Relaxed structures from a DFT study of these cases:
- pentakis(dimethylamido)tantalum adsorbed on a full inhibitor layer of acetic acid (bound by AcOH → C2H3O2* + ½ H2; 6.7 per nm²) on bare Cu(111)
- the reaction Ta(NMe2)5 → C10H29N5Ta* + H* (by C-H scission; Ta(NMe2)5 = pentakis(dimethylamido)tantalum) at a full inhibitor layer of acetic acid (bound by AcOH → C2H3O2* + ½ H2; 6.7 per nm²) on bare Cu(111)
- the reaction Ta(NMe2)5 → Ta(NMe2)4* + NMe2* (Ta(NMe2)5 = pentakis(dimethylamido)tantalum) at a full inhibitor layer of acetic acid (bound by AcOH → C2H3O2* + ½ H2; 6.7 per nm²) on bare Cu(111)
- pentakis(dimethylamido)tantalum adsorbed on a full inhibitor layer of acetic acid (bound by AcOH → C2H3O2* + ½ H2; 6.7 per nm²), less one molecule per cell, on bare Cu(111)
- the reaction Ta(NMe2)5 → C10H29N5Ta* + H* (by C-H scission; Ta(NMe2)5 = pentakis(dimethylamido)tantalum) at a full inhibitor layer of acetic acid (bound by AcOH → C2H3O2* + ½ H2; 6.7 per nm²), less one molecule per cell, on bare Cu(111)
- the reaction [C2H3O2]* + Ta(NMe2)5 → NMe2* + [C2H3O2]Ta(NMe2)4* (Ta(NMe2)5 = pentakis(dimethylamido)tantalum) at a full inhibitor layer of acetic acid (bound by AcOH → C2H3O2* + ½ H2; 6.7 per nm²), less one molecule per cell, on bare Cu(111)
- the reaction Ta(NMe2)5 → Ta(NMe2)4* + NMe2* (Ta(NMe2)5 = pentakis(dimethylamido)tantalum) at a full inhibitor layer of acetic acid (bound by AcOH → C2H3O2* + ½ H2; 6.7 per nm²), less one molecule per cell, on bare Cu(111)

They can include metastable forms and reference structures, such as a clean host or a free molecule. Learned potentials proposed many of the starting structures, and made any amorphous part.

A slab (C28Cu108H57N5O18Ta), relaxed in r2SCAN+rVV10 with the first 54 atoms held:
217
Lattice="13.0813 0 0 -6.5407 11.3288 0 0 0 30" pbc="T T F"
Cu 2.907 0 6
Cu 7.267 0 6
Cu 11.628 0 6
Cu 0.727 1.259 6
Cu 5.087 1.259 6
Cu 9.448 1.259 6
Cu -1.454 2.518 6
Cu 2.907 2.518 6
Cu 7.267 2.518 6
Cu 0.727 3.776 6
Cu 5.087 3.776 6
Cu 9.448 3.776 6
Cu -1.454 5.035 6
Cu 2.907 5.035 6
Cu 7.267 5.035 6
Cu -3.634 6.294 6
Cu 0.727 6.294 6
Cu 5.087 6.294 6
Cu -1.454 7.553 6
Cu 2.907 7.553 6
Cu 7.267 7.553 6
Cu -3.634 8.811 6
Cu 0.727 8.811 6
Cu 5.087 8.811 6
Cu -5.814 10.07 6
Cu -1.453 10.07 6
Cu 2.907 10.07 6
Cu 1.454 0 8.056
Cu 5.814 0 8.056
Cu 10.174 0 8.056
Cu -0.727 1.259 8.056
Cu 3.634 1.259 8.056
Cu 7.994 1.259 8.056
Cu 1.454 2.518 8.056
Cu 5.814 2.518 8.056
Cu 10.174 2.518 8.056
Cu -0.727 3.776 8.056
Cu 3.634 3.776 8.056
Cu 7.994 3.776 8.056
Cu -2.907 5.035 8.056
Cu 1.454 5.035 8.056
Cu 5.814 5.035 8.056
Cu -0.727 6.294 8.056
Cu 3.634 6.294 8.056
Cu 7.994 6.294 8.056
Cu -2.907 7.553 8.056
Cu 1.454 7.553 8.056
Cu 5.814 7.553 8.056
Cu -5.087 8.811 8.056
Cu -0.727 8.811 8.056
Cu 3.634 8.811 8.056
Cu -2.907 10.07 8.056
Cu 1.454 10.07 8.056
Cu 5.814 10.07 8.056
Cu 6.506 1.241 10.057
Cu 10.888 1.24 10.091
Cu 0.013 2.495 10.132
Cu 4.344 2.497 10.146
Cu 8.738 2.499 10.082
Cu 2.159 3.737 10.086
Cu 6.53 3.765 10.059
Cu 10.887 3.781 10.13
Cu -0.019 5.01 10.126
Cu 4.365 5.024 10.08
Cu 8.697 4.999 10.102
Cu -2.175 6.282 10.082
Cu 2.154 6.284 10.087
Cu 6.53 6.29 10.127
Cu 4.356 7.538 10.142
Cu 0.003 7.557 10.082
Cu 8.703 7.557 10.091
Cu -2.203 8.809 10.136
Cu 2.187 8.79 10.085
Cu 4.354 10.043 10.097
Cu -0.026 10.052 10.08
Cu -6.514 11.306 10.135
Cu -2.21 11.316 10.143
Cu 2.184 11.316 10.088
Cu 2.176 1.248 10.164
Cu 6.539 8.794 10.165
Cu -4.375 10.051 10.189
Cu 7.257 0.022 12.031
Cu 7.273 2.473 11.997
Cu 2.899 5.017 12.008
Cu 9.446 6.243 12.02
Cu 11.613 2.487 12.087
Cu 5.114 3.762 12.101
Cu 7.268 4.975 12.127
Cu 0.706 6.287 12.112
Cu -1.439 7.534 12.079
Cu 2.866 7.481 12.145
Cu 0.746 8.853 12.086
Cu 2.9 10.064 12.112
Cu 5.065 11.327 12.077
Cu 9.461 1.23 12.164
Cu 0.682 1.252 12.225
Cu 5.117 1.253 12.184
Cu 2.923 2.543 12.196
Cu 9.43 3.733 12.192
Cu 0.698 3.773 12.171
Cu -1.518 4.985 12.208
Cu 5.04 6.289 12.171
Cu 7.274 7.482 12.176
Cu -3.62 8.751 12.209
Cu 5.039 8.819 12.163
Cu -1.439 10.054 12.157
Cu -3.649 11.319 12.198
Cu 7.232 10.031 12.257
O 6.2 4.185 13.825
O -0.318 7.124 13.768
O 1.813 9.571 13.811
O 1.124 4.308 14.045
O 2.804 0.145 14.136
O 5.578 1.074 14.105
O 8.925 1.333 14.062
O 3.1 3.242 14.09
O 9.087 3.573 14.139
O 7.738 6.947 14.067
O 2.555 7.486 14.134
O -3.44 8.138 14.106
O 4.918 9.101 14.111
O -1.134 10.16 14.085
O 0.86 1.264 14.19
O -1.6 5.351 14.212
O 4.99 6.035 14.159
O 7.059 9.742 14.231
C 8.814 2.452 14.649
C 2.194 3.95 14.618
C 5.641 5.059 14.583
C -0.906 6.318 14.581
C 8.78 7.387 14.641
C 2.202 8.603 14.563
C 1.859 0.717 14.74
C 6 9.29 14.738
C -1.025 11.271 14.67
H -0.432 2.716 15.657
H 10.55 0.785 15.783
H 10.999 3.318 15.797
H 7.185 2.381 15.947
H 2.761 5.491 15.919
H 12.24 0.355 16.007
C 8.272 2.417 16.044
C 2.407 4.459 16.013
H 9.455 5.911 15.974
C -0.697 6.628 16.032
C 9.029 6.917 16.048
C 2.191 8.879 16.036
C 5.812 4.864 16.059
C 1.966 0.768 16.24
H 0.367 6.514 16.249
H -0.957 7.675 16.197
H 6.11 7.777 16.17
C 6.02 8.865 16.181
H 2.688 9.834 16.213
C -0.913 11.24 16.171
H 5.491 3.856 16.325
H 6.875 4.94 16.291
C -1.207 3.004 16.377
H 1.155 8.983 16.365
H 0.144 11.145 16.432
C 11.333 0.664 16.542
H 2.841 1.37 16.496
H 3.15 3.871 16.546
H 5.252 0.835 16.606
H 8.6 1.515 16.554
H 8.559 3.301 16.605
H 1.463 4.462 16.552
H 5.247 5.603 16.622
H 8.098 6.851 16.607
H -3.348 7.569 16.559
H 2.679 8.081 16.591
H -1.45 10.38 16.567
H -4.396 11.089 16.617
H 1.08 1.196 16.707
H -1.281 5.979 16.678
H 5.082 9.112 16.672
H 6.865 9.296 16.715
H -0.854 3.865 16.944
H 4.496 11.197 17.225
N 11.565 1.898 17.28
H 10.062 4.457 18.092
H 8.812 0.907 18.507
H 0.998 3.156 18.53
H 8.369 4.281 18.598
H 6.412 10.908 18.584
H 0.832 4.918 18.689
H 2.486 10.489 18.759
C 9.409 4.32 18.958
C 9.072 0.148 19.245
Ta 11.436 2.057 19.243
C 0.709 3.957 19.212
H -5.041 11.243 19.199
C -6.104 11.18 19.477
H 9.493 5.224 19.582
N 9.746 3.112 19.678
N -0.662 3.799 19.658
N 10.394 0.388 19.793
H 8.294 0.157 20.024
N -0.023 1.111 20.02
H 1.421 3.959 20.052
H -0.966 5.85 20.073
H 6.882 10.35 20.197
H 7.813 2.879 20.492
H 4.127 9.729 20.457
C -0.996 4.868 20.572
C 8.866 2.935 20.809
C 4.114 10.759 20.845
H 1.787 1.493 21.035
H -1.988 4.722 20.991
C 0.703 1.449 21.22
H 9.111 2.02 21.349
H 5.068 10.961 21.324
H -0.277 4.919 21.405
H 8.935 3.776 21.519
H 0.381 2.417 21.605
H 3.329 10.793 21.617
H 0.552 0.701 22.016

A slab (C28Cu108H57N5O18Ta), relaxed in r2SCAN+rVV10 with the first 54 atoms held:
217
Lattice="13.0813 0 0 -6.5407 11.3288 0 0 0 30" pbc="T T F"
Cu 2.907 0 6
Cu 7.267 0 6
Cu 11.628 0 6
Cu 0.727 1.259 6
Cu 5.087 1.259 6
Cu 9.448 1.259 6
Cu -1.454 2.518 6
Cu 2.907 2.518 6
Cu 7.267 2.518 6
Cu 0.727 3.776 6
Cu 5.087 3.776 6
Cu 9.448 3.776 6
Cu -1.454 5.035 6
Cu 2.907 5.035 6
Cu 7.267 5.035 6
Cu -3.634 6.294 6
Cu 0.727 6.294 6
Cu 5.087 6.294 6
Cu -1.454 7.553 6
Cu 2.907 7.553 6
Cu 7.267 7.553 6
Cu -3.634 8.811 6
Cu 0.727 8.811 6
Cu 5.087 8.811 6
Cu -5.814 10.07 6
Cu -1.453 10.07 6
Cu 2.907 10.07 6
Cu 1.454 0 8.056
Cu 5.814 0 8.056
Cu 10.174 0 8.056
Cu -0.727 1.259 8.056
Cu 3.634 1.259 8.056
Cu 7.994 1.259 8.056
Cu 1.454 2.518 8.056
Cu 5.814 2.518 8.056
Cu 10.174 2.518 8.056
Cu -0.727 3.776 8.056
Cu 3.634 3.776 8.056
Cu 7.994 3.776 8.056
Cu -2.907 5.035 8.056
Cu 1.454 5.035 8.056
Cu 5.814 5.035 8.056
Cu -0.727 6.294 8.056
Cu 3.634 6.294 8.056
Cu 7.994 6.294 8.056
Cu -2.907 7.553 8.056
Cu 1.454 7.553 8.056
Cu 5.814 7.553 8.056
Cu -5.087 8.811 8.056
Cu -0.727 8.811 8.056
Cu 3.634 8.811 8.056
Cu -2.907 10.07 8.056
Cu 1.454 10.07 8.056
Cu 5.814 10.07 8.056
Cu 6.505 1.238 10.054
Cu 10.901 1.216 10.121
Cu 0.012 2.498 10.131
Cu 4.339 2.498 10.147
Cu 8.743 2.497 10.077
Cu 2.154 3.742 10.09
Cu 6.528 3.759 10.053
Cu 10.884 3.773 10.131
Cu -0.028 5.011 10.129
Cu 4.363 5.019 10.082
Cu 8.705 5 10.116
Cu -2.198 6.277 10.11
Cu 2.149 6.285 10.103
Cu 6.534 6.279 10.106
Cu -0.003 7.546 10.075
Cu 4.349 7.524 10.115
Cu -4.358 7.554 10.089
Cu -2.19 8.812 10.131
Cu 2.186 8.781 10.072
Cu 6.551 8.797 10.113
Cu -0.025 10.052 10.075
Cu 4.347 10.058 10.082
Cu -2.209 11.319 10.146
Cu 2.176 11.318 10.078
Cu 2.17 1.25 10.162
Cu -4.367 10.059 10.169
Cu 6.547 11.309 10.15
Cu 7.254 0.025 12.035
Cu 7.269 2.473 11.99
Cu 2.907 5.033 12.018
Cu 9.453 1.22 12.143
Cu 11.611 2.481 12.087
Cu 5.099 3.774 12.11
Cu 7.243 4.954 12.101
Cu 0.715 6.288 12.126
Cu 9.41 6.255 12.09
Cu -1.429 7.54 12.079
Cu 7.261 7.52 12.113
Cu 0.737 8.829 12.058
Cu 5.056 8.79 12.059
Cu 2.882 10.04 12.069
Cu 2.894 0.011 12.202
Cu 0.681 1.251 12.214
Cu 5.115 1.269 12.178
Cu 2.911 2.556 12.196
Cu 9.424 3.715 12.205
Cu 0.688 3.778 12.176
Cu -1.532 4.992 12.204
Cu 5.065 6.305 12.169
Cu 2.901 7.496 12.174
Cu -3.574 8.788 12.188
Cu 7.28 10.013 12.205
Cu -1.421 10.071 12.168
Cu 5.068 11.286 12.183
O 6.193 4.197 13.84
O 8.196 6.73 13.826
O -0.244 7.095 13.809
O 1.731 9.618 13.753
O 4.84 10.16 13.927
O 2.767 0.161 14.15
O 5.537 1.131 14.107
O 9.006 1.249 14.059
O 3.064 3.268 14.09
O 1.056 4.273 14.074
O -1.137 10.214 14.106
O 0.785 1.212 14.187
O 9.064 3.493 14.153
O -1.676 5.42 14.191
O 5.166 6.154 14.179
O 2.747 7.676 14.195
O -3.438 8.403 14.168
O 6.991 9.589 14.169
C 2.154 3.97 14.621
C 5.735 5.121 14.598
C -0.96 6.363 14.586
C -4.187 7.498 14.587
C 2.176 8.724 14.56
C 5.81 9.656 14.59
C 5.46 0.005 14.681
C 1.805 0.715 14.744
C 8.836 2.357 14.651
H -0.426 2.774 15.683
H 5.262 7.978 15.704
H 11.021 3.424 15.774
H 2.861 5.536 15.825
H 10.607 0.89 15.936
H 7.198 2.472 15.941
C 5.488 9.029 15.915
C 8.27 2.29 16.038
C 2.414 4.548 15.982
C -0.916 6.741 16.037
C 1.952 9.003 16.015
C 5.917 4.921 16.073
C 8.789 7.224 16.056
H -1.213 7.789 16.116
C 1.895 0.777 16.247
H 9.144 6.207 16.238
H 0.875 9.015 16.189
H 2.331 10.001 16.245
C -1.072 11.322 16.187
H 12.267 0.458 16.299
H 6.986 4.879 16.285
H 7.74 7.261 16.349
C -1.189 3.142 16.378
H 5.49 3.958 16.352
H 0.115 6.66 16.388
H 4.613 9.486 16.364
H 2.877 1.159 16.527
H 8.417 1.3 16.462
H 1.479 4.671 16.52
H -1.785 10.58 16.545
H -0.076 11.039 16.535
H 5.23 0.978 16.584
H 3.106 3.93 16.551
H 5.449 5.72 16.645
H -1.565 6.115 16.642
H -3.713 7.938 16.637
H 2.425 8.254 16.647
H 6.342 9.089 16.588
H -4.726 11.089 16.641
C 11.339 0.831 16.749
H 1.113 1.397 16.681
H 8.706 3.052 16.681
H -0.814 4.041 16.866
N 11.56 2.127 17.374
H 10.991 0.109 17.489
H 10.027 4.665 17.883
H 8.328 4.535 18.382
H 1.01 3.505 18.611
H 0.829 5.273 18.601
H 8.773 1.271 18.669
C 9.363 4.631 18.751
H 6.438 11.301 18.809
H 2.463 10.868 18.998
C 0.686 4.363 19.203
Ta 11.409 2.452 19.311
H 9.428 5.608 19.257
H 1.513 0.395 19.4
C 9.04 0.548 19.439
N 9.702 3.525 19.617
N -0.704 4.233 19.598
C 0.453 0.31 19.686
H -1.033 6.314 19.79
N 10.362 0.826 19.973
H 1.357 4.449 20.072
H 8.265 0.581 20.22
N -0.05 1.579 20.165
H 7.761 3.36 20.427
C -1.083 5.387 20.384
H -6.153 10.846 20.448
C 8.809 3.462 20.748
H 4.107 10.202 20.731
H -2.094 5.278 20.77
C 4.094 11.25 21.069
H 1.728 2.047 21.199
H -0.404 5.528 21.24
C 0.641 1.992 21.362
H 9.056 2.611 21.385
H 8.86 4.374 21.366
H 11.595 0.148 21.527
H 0.293 2.975 21.686
H 3.317 11.319 21.846
H 0.483 1.287 22.194

A slab (C28Cu108H57N5O18Ta), relaxed in r2SCAN+rVV10 with the first 54 atoms held:
217
Lattice="13.0813 0 0 -6.5407 11.3288 0 0 0 30" pbc="T T F"
Cu 2.907 0 6
Cu 7.267 0 6
Cu 11.628 0 6
Cu 0.727 1.259 6
Cu 5.087 1.259 6
Cu 9.448 1.259 6
Cu -1.454 2.518 6
Cu 2.907 2.518 6
Cu 7.267 2.518 6
Cu 0.727 3.776 6
Cu 5.087 3.776 6
Cu 9.448 3.776 6
Cu -1.454 5.035 6
Cu 2.907 5.035 6
Cu 7.267 5.035 6
Cu -3.634 6.294 6
Cu 0.727 6.294 6
Cu 5.087 6.294 6
Cu -1.454 7.553 6
Cu 2.907 7.553 6
Cu 7.267 7.553 6
Cu -3.634 8.811 6
Cu 0.727 8.811 6
Cu 5.087 8.811 6
Cu -5.814 10.07 6
Cu -1.453 10.07 6
Cu 2.907 10.07 6
Cu 1.454 0 8.056
Cu 5.814 0 8.056
Cu 10.174 0 8.056
Cu -0.727 1.259 8.056
Cu 3.634 1.259 8.056
Cu 7.994 1.259 8.056
Cu 1.454 2.518 8.056
Cu 5.814 2.518 8.056
Cu 10.174 2.518 8.056
Cu -0.727 3.776 8.056
Cu 3.634 3.776 8.056
Cu 7.994 3.776 8.056
Cu -2.907 5.035 8.056
Cu 1.454 5.035 8.056
Cu 5.814 5.035 8.056
Cu -0.727 6.294 8.056
Cu 3.634 6.294 8.056
Cu 7.994 6.294 8.056
Cu -2.907 7.553 8.056
Cu 1.454 7.553 8.056
Cu 5.814 7.553 8.056
Cu -5.087 8.811 8.056
Cu -0.727 8.811 8.056
Cu 3.634 8.811 8.056
Cu -2.907 10.07 8.056
Cu 1.454 10.07 8.056
Cu 5.814 10.07 8.056
Cu 10.897 1.237 10.043
Cu -0.004 7.54 10.047
Cu 6.508 1.25 10.104
Cu 0 2.494 10.13
Cu 8.726 2.495 10.101
Cu 2.166 3.735 10.092
Cu 6.534 3.734 10.105
Cu 10.889 3.765 10.132
Cu -0.019 5.003 10.112
Cu 4.378 5.001 10.096
Cu 8.704 5.006 10.062
Cu -2.179 6.273 10.067
Cu 2.163 6.277 10.077
Cu 6.518 6.292 10.113
Cu 4.352 7.531 10.136
Cu 8.693 7.564 10.082
Cu -2.21 8.81 10.115
Cu 2.19 8.8 10.085
Cu 4.346 10.042 10.13
Cu -0.034 10.055 10.058
Cu 2.191 11.307 10.107
Cu 6.546 11.305 10.144
Cu 2.176 1.253 10.16
Cu 4.353 2.497 10.201
Cu 6.532 8.796 10.161
Cu -4.378 10.061 10.179
Cu -2.208 11.327 10.161
Cu 2.903 5.023 12.014
Cu 9.446 6.267 11.992
Cu -1.458 7.524 12.04
Cu 0.714 8.819 12.02
Cu 0.722 11.291 12.037
Cu 11.575 0.003 12.118
Cu 9.463 1.227 12.147
Cu 7.314 2.432 12.127
Cu 11.578 2.478 12.113
Cu 9.423 3.794 12.15
Cu 7.27 5.001 12.056
Cu 0.708 6.28 12.073
Cu 2.846 7.515 12.113
Cu -1.432 10.04 12.133
Cu 0.691 1.259 12.181
Cu 2.925 2.564 12.222
Cu 0.686 3.779 12.156
Cu 5.163 3.757 12.202
Cu -1.514 4.992 12.197
Cu 5.047 6.272 12.166
Cu 7.272 7.477 12.172
Cu -3.632 8.769 12.184
Cu 5.044 8.815 12.168
Cu 2.84 10.049 12.215
Cu 7.222 10.036 12.24
Cu -3.661 11.327 12.208
Cu 5.118 1.228 12.268
H 10.89 1.235 13.113
O -0.309 7.161 13.71
O 2.48 7.514 14.045
O 7.892 2.176 14.06
O 5.752 4.055 14.126
O 9.085 4.069 14.115
O 0.966 4.222 14.087
O 4.846 6.101 14.131
O 7.735 6.953 14.09
O -3.448 8.16 14.083
O 5.078 8.851 14.14
O -1.137 10.023 14.068
O 2.679 0.15 14.164
O 5.299 0.933 14.249
O 0.742 1.276 14.159
O 2.949 3.168 14.156
O -1.571 5.397 14.24
O 2.495 9.756 14.184
O 7.115 9.76 14.241
C 8.351 3.192 14.647
C -0.866 6.375 14.554
C 8.791 7.399 14.627
C 1.726 0.728 14.734
C 2.012 3.829 14.674
C 5.299 5.082 14.703
C 2.547 8.596 14.679
C 6.133 9.161 14.747
C -1.29 11.099 14.718
H -1.274 2.558 14.887
H 12.168 0.473 15.283
H 8.748 0.711 15.658
H 4.055 11.09 15.707
C 11.227 2.664 15.804
H -3.39 6.003 15.88
C -0.595 6.717 15.989
C -3.964 6.923 16.019
C 11.438 0.347 16.083
C 8.016 3.378 16.105
H 10.873 3.654 16.069
C 2.144 4.23 16.122
H 2.404 5.291 16.143
H -0.807 7.777 16.137
H 1.343 10.601 16.149
C 1.758 0.792 16.243
C 5.317 5.112 16.216
H 0.468 6.551 16.166
H 6.278 7.634 16.17
C 2.67 8.457 16.18
C 6.221 8.722 16.189
H -2.575 10.42 16.228
C -1.596 10.898 16.185
H 7.001 3.041 16.285
C 8.121 0.294 16.438
H 7.186 0.86 16.441
H 8.15 4.415 16.396
H 3.28 7.582 16.4
H 6.3 5.452 16.544
H -3.348 7.653 16.544
H 2.711 1.212 16.56
H 0.939 1.398 16.626
N 10.967 1.653 16.555
H 2.918 3.659 16.625
H 1.188 4.108 16.625
H 5.146 4.118 16.625
H 4.574 5.812 16.588
H 8.22 6.695 16.59
H 1.676 8.305 16.605
H 3.107 9.348 16.627
H -0.87 10.22 16.632
H -4.854 11.107 16.642
H 4.922 0.514 16.728
H 8.689 2.762 16.708
H -1.18 6.109 16.673
H 5.317 8.985 16.733
H 7.103 9.127 16.683
H 5.356 11.146 16.918
H -0.575 4.147 17.595
N 8.765 0.34 17.739
H -2.715 5.28 17.904
H 1.599 9.764 18.387
H 6.939 1.995 18.485
H -0.238 2.651 18.473
C -0.756 3.61 18.534
Ta 10.037 1.623 18.591
C 1.515 10.813 18.69
H 0.448 11.065 18.73
N 10.906 3.433 18.79
C 10.245 4.724 18.842
H 4.131 10.017 18.78
H 9.178 4.601 19.019
H -0.296 4.199 19.339
H 5.814 10.065 19.325
H 6.886 3.505 19.403
C 7.166 2.441 19.451
H -2.41 5.345 19.642
C 4.792 10.388 19.562
N 11.271 0.512 19.653
H 1.921 10.911 19.7
N 8.57 2.292 19.778
H 6.528 1.974 20.214
H 0.102 0.704 20.513
H 4.506 9.922 20.514
C 12.146 1.004 20.706
H -0.975 2.089 20.767
C 8.851 2.857 21.085
H 8.548 3.912 21.145
H 9.914 2.803 21.317
H 11.854 0.588 21.679
H 8.3 2.315 21.866

A slab (C28Cu108H57N5O18Ta), relaxed in r2SCAN+rVV10 with the first 54 atoms held:
217
Lattice="13.0813 0 0 -6.5407 11.3288 0 0 0 30" pbc="T T F"
Cu 2.907 0 6
Cu 7.267 0 6
Cu 11.628 0 6
Cu 0.727 1.259 6
Cu 5.087 1.259 6
Cu 9.448 1.259 6
Cu -1.454 2.518 6
Cu 2.907 2.518 6
Cu 7.267 2.518 6
Cu 0.727 3.776 6
Cu 5.087 3.776 6
Cu 9.448 3.776 6
Cu -1.454 5.035 6
Cu 2.907 5.035 6
Cu 7.267 5.035 6
Cu -3.634 6.294 6
Cu 0.727 6.294 6
Cu 5.087 6.294 6
Cu -1.454 7.553 6
Cu 2.907 7.553 6
Cu 7.267 7.553 6
Cu -3.634 8.811 6
Cu 0.727 8.811 6
Cu 5.087 8.811 6
Cu -5.814 10.07 6
Cu -1.453 10.07 6
Cu 2.907 10.07 6
Cu 1.454 0 8.056
Cu 5.814 0 8.056
Cu 10.174 0 8.056
Cu -0.727 1.259 8.056
Cu 3.634 1.259 8.056
Cu 7.994 1.259 8.056
Cu 1.454 2.518 8.056
Cu 5.814 2.518 8.056
Cu 10.174 2.518 8.056
Cu -0.727 3.776 8.056
Cu 3.634 3.776 8.056
Cu 7.994 3.776 8.056
Cu -2.907 5.035 8.056
Cu 1.454 5.035 8.056
Cu 5.814 5.035 8.056
Cu -0.727 6.294 8.056
Cu 3.634 6.294 8.056
Cu 7.994 6.294 8.056
Cu -2.907 7.553 8.056
Cu 1.454 7.553 8.056
Cu 5.814 7.553 8.056
Cu -5.087 8.811 8.056
Cu -0.727 8.811 8.056
Cu 3.634 8.811 8.056
Cu -2.907 10.07 8.056
Cu 1.454 10.07 8.056
Cu 5.814 10.07 8.056
Cu 10.919 1.25 10.042
Cu 6.5 1.243 10.054
Cu 0.013 2.502 10.136
Cu 4.339 2.497 10.144
Cu 8.748 2.501 10.101
Cu 2.154 3.741 10.087
Cu 6.529 3.755 10.051
Cu 10.877 3.782 10.143
Cu -0.023 5.015 10.126
Cu 4.37 5.026 10.079
Cu 8.705 4.998 10.113
Cu -2.194 6.282 10.098
Cu 2.155 6.284 10.072
Cu 6.534 6.28 10.111
Cu 4.361 7.531 10.131
Cu 0.009 7.56 10.071
Cu 8.718 7.556 10.087
Cu -2.197 8.815 10.116
Cu 2.2 8.807 10.114
Cu 6.535 8.796 10.14
Cu -0.021 10.046 10.076
Cu 4.353 10.043 10.097
Cu -2.215 11.318 10.14
Cu 2.181 11.301 10.057
Cu 2.17 1.252 10.154
Cu -4.379 10.052 10.176
Cu 6.549 11.306 10.157
Cu 7.269 0.03 12.008
Cu 7.295 2.449 12.014
Cu 2.911 5.027 11.995
Cu -1.433 7.556 12.047
Cu 11.593 0.019 12.112
Cu 9.464 1.228 12.098
Cu 11.603 2.51 12.079
Cu 5.105 3.755 12.093
Cu 7.258 4.936 12.091
Cu 9.416 6.231 12.069
Cu 0.713 6.297 12.089
Cu 2.887 7.487 12.116
Cu 7.275 7.51 12.113
Cu 5.043 8.808 12.141
Cu 0.769 8.876 12.101
Cu -1.42 10.072 12.138
Cu 2.871 0.006 12.186
Cu 0.668 1.264 12.214
Cu 5.113 1.259 12.18
Cu 2.906 2.55 12.192
Cu 0.696 3.792 12.19
Cu -1.53 4.999 12.192
Cu 5.074 6.284 12.184
Cu -3.589 8.784 12.185
Cu 7.225 10.014 12.244
Cu 2.891 10.095 12.217
Cu 9.415 3.683 12.318
H 10.212 0.101 13.097
O 6.275 4.157 13.809
O 8.176 6.713 13.822
O -0.262 7.188 13.751
O 1.801 9.439 13.956
O 2.673 0.092 14.129
O 5.301 1.082 14.14
O 3.087 3.216 14.105
O 1.111 4.284 14.11
O 2.59 7.346 14.085
O 4.896 9.018 14.112
O -1.171 10.165 14.076
O 0.724 1.208 14.198
O -1.603 5.456 14.168
O 5.194 6.073 14.208
O -3.385 8.323 14.155
O 7.06 9.577 14.223
H 8.545 1.195 14.388
O 9.297 3.701 14.43
C -0.911 6.425 14.546
C 2.214 3.958 14.634
C 5.782 5.044 14.596
C -4.124 7.407 14.57
C 2.182 8.408 14.605
C 1.698 0.606 14.733
C 5.977 9.186 14.735
C -1.238 11.268 14.679
H 7.1 2.024 14.946
C 8.13 1.771 15.22
C 8.889 3.041 15.399
H -1.925 3.871 15.727
H 3.135 5.461 15.757
H -0.103 3.559 15.873
H 10.967 1.368 16.002
C 2.549 4.563 15.974
C -0.812 6.767 15.999
C 8.968 7.022 16.016
H 8.135 1.168 16.124
C 5.943 4.762 16.059
H 9.352 6.001 16.102
H -1.047 7.827 16.118
C 2.147 8.514 16.101
H 3.559 11.179 16.096
C 1.718 0.515 16.236
C 5.965 8.826 16.2
C -1.283 11.202 16.183
C -1.086 3.571 16.345
H 5.543 3.765 16.252
H 7.006 4.74 16.307
H 0.221 6.618 16.318
H 5.88 7.738 16.25
H 7.945 7.005 16.386
H 1.2 8.947 16.422
H 2.943 9.196 16.399
H 1.651 4.863 16.511
H -1.955 10.398 16.481
H -4.396 10.889 16.54
H 0.714 0.636 16.637
H 4.932 0.822 16.605
H 2.358 1.313 16.623
O 9.08 3.471 16.615
H 3.153 3.883 16.573
H -1.477 6.154 16.598
H 2.316 7.549 16.574
H -3.513 7.711 16.605
H -0.282 10.969 16.556
C 10.687 0.568 16.684
H 5.428 5.498 16.674
H 5.081 9.236 16.684
H 6.867 9.158 16.708
H 11.612 0.052 16.988
H 6.93 2.212 17.4
N -1.266 3.252 17.564
N 9.949 1.05 17.833
H 0.83 3.033 17.768
H 1.992 10.815 17.893
C -0.09 2.845 18.324
H -0.163 1.779 18.546
C 6.686 2.275 18.455
C 2.78 11.26 18.518
H 5.853 2.985 18.574
Ta 9.696 2.952 18.556
H -2.08 6.591 18.639
H 8.636 6.664 18.593
H 3.499 10.455 18.74
H 6.321 1.291 18.787
H 7.68 5.201 18.886
N 9.762 4.934 19.071
N 7.832 2.688 19.233
C 8.566 5.751 19.199
H -0.068 3.371 19.28
H -1.239 5.174 19.288
C -2.16 5.753 19.346
H 8.871 0.249 19.459
H 11.387 0.588 19.727
H 8.426 6.074 20.244
N 10.661 2.487 20.282
H -2.216 6.2 20.351
C 11.341 1.24 20.594
C 7.454 2.831 20.625
H 6.634 3.556 20.733
H -0.713 1.432 20.939
H 7.094 1.875 21.035
H 8.29 3.169 21.231
H 10.222 4.268 21.322
H 10.831 0.707 21.41
C 10.798 3.355 21.442
H -1.231 3.624 21.619
H 10.451 2.839 22.35
